Relaxed structures: HfNAt

Sheets with different numbers of (001) layers were taken from layered HfNAt, stacked as in the bulk. Indices refer to the conventional cell of the ordered crystal (Pmmn). Each sheet stands free in vacuum, and its atoms and in-plane lattice relaxed.

HfNAt (Pmmn), relaxed in rVV10 (our DFT code):
{"group": "Pmmn", "origin": 2, "cell": {"a": 3.804, "b": 4.143, "c": 9.668}, "sites": [["At", "2b", 0.25, 0.75, 0.3351], ["Hf", "2a", 0.25, 0.25, 0.9144], ["N", "2b", 0.25, 0.75, 0.9749]]}

A sheet of HfNAt (Pmmn), 1 layer, relaxed in HSE06+D3 (VASP):
6
Lattice="4.0806 0 0 0 3.7313 0 0 0 19.479" pbc="T T F"
At 0 1.866 6.548
Hf 0 0 8.924
N 2.04 0 9.506
N 0 1.866 9.973
Hf 2.04 1.866 10.555
At 2.04 0 12.931

A sheet of HfNAt (Pmmn), 1 layer, relaxed in rVV10 (our DFT code):
6
Lattice="4.1405 0 0 0 3.8014 0 0 0 19.479" pbc="T T F"
At 0 1.901 6.498
Hf 0 0 8.91
N 2.07 0 9.498
N 0 1.901 9.981
Hf 2.07 1.901 10.569
At 2.07 0 12.981

A sheet of HfNAt (Pmmn), 1 layer, relaxed in r2SCAN+D3(BJ) (our DFT code):
6
Lattice="4.1006 0 0 0 3.7561 0 0 0 19.479" pbc="T T F"
At 0 1.878 6.541
Hf 0 0 8.921
N 2.05 0 9.502
N 0 1.878 9.977
Hf 2.05 1.878 10.558
At 2.05 0 12.938

A sheet of HfNAt (Pmmn), 2 layers, relaxed in HSE06+D3 (VASP):
12
Lattice="4.0814 0 0 0 3.7291 0 0 0 29.1478" pbc="T T F"
At 0 1.865 6.452
Hf 0 0 8.828
N 2.041 0 9.409
N 0 1.865 9.878
Hf 2.041 1.865 10.458
At 2.041 0 12.83
At 0 1.865 16.317
Hf 0 0 18.69
N 2.041 0 19.27
N 0 1.865 19.738
Hf 2.041 1.865 20.32
At 2.041 0 22.696

A sheet of HfNAt (Pmmn), 2 layers, relaxed in rVV10 (our DFT code):
12
Lattice="4.142 0 0 0 3.803 0 0 0 29.1478" pbc="T T F"
At 0 1.902 6.497
Hf 0 0 8.908
N 2.071 0 9.495
N 0 1.902 9.978
Hf 2.071 1.902 10.565
At 2.071 0 12.977
At 0 1.902 16.17
Hf 0 0 18.583
N 2.071 0 19.17
N 0 1.902 19.653
Hf 2.071 1.902 20.24
At 2.071 0 22.651

A sheet of HfNAt (Pmmn), 2 layers, relaxed in r2SCAN+D3(BJ) (our DFT code):
12
Lattice="4.1006 0 0 0 3.7567 0 0 0 29.1478" pbc="T T F"
At 0 1.878 6.525
Hf 0 0 8.901
N 2.05 0 9.48
N 0 1.878 9.955
Hf 2.05 1.878 10.536
At 2.05 0 12.917
At 0 1.878 16.231
Hf 0 0 18.612
N 2.05 0 19.192
N 0 1.878 19.668
Hf 2.05 1.878 20.247
At 2.05 0 22.623
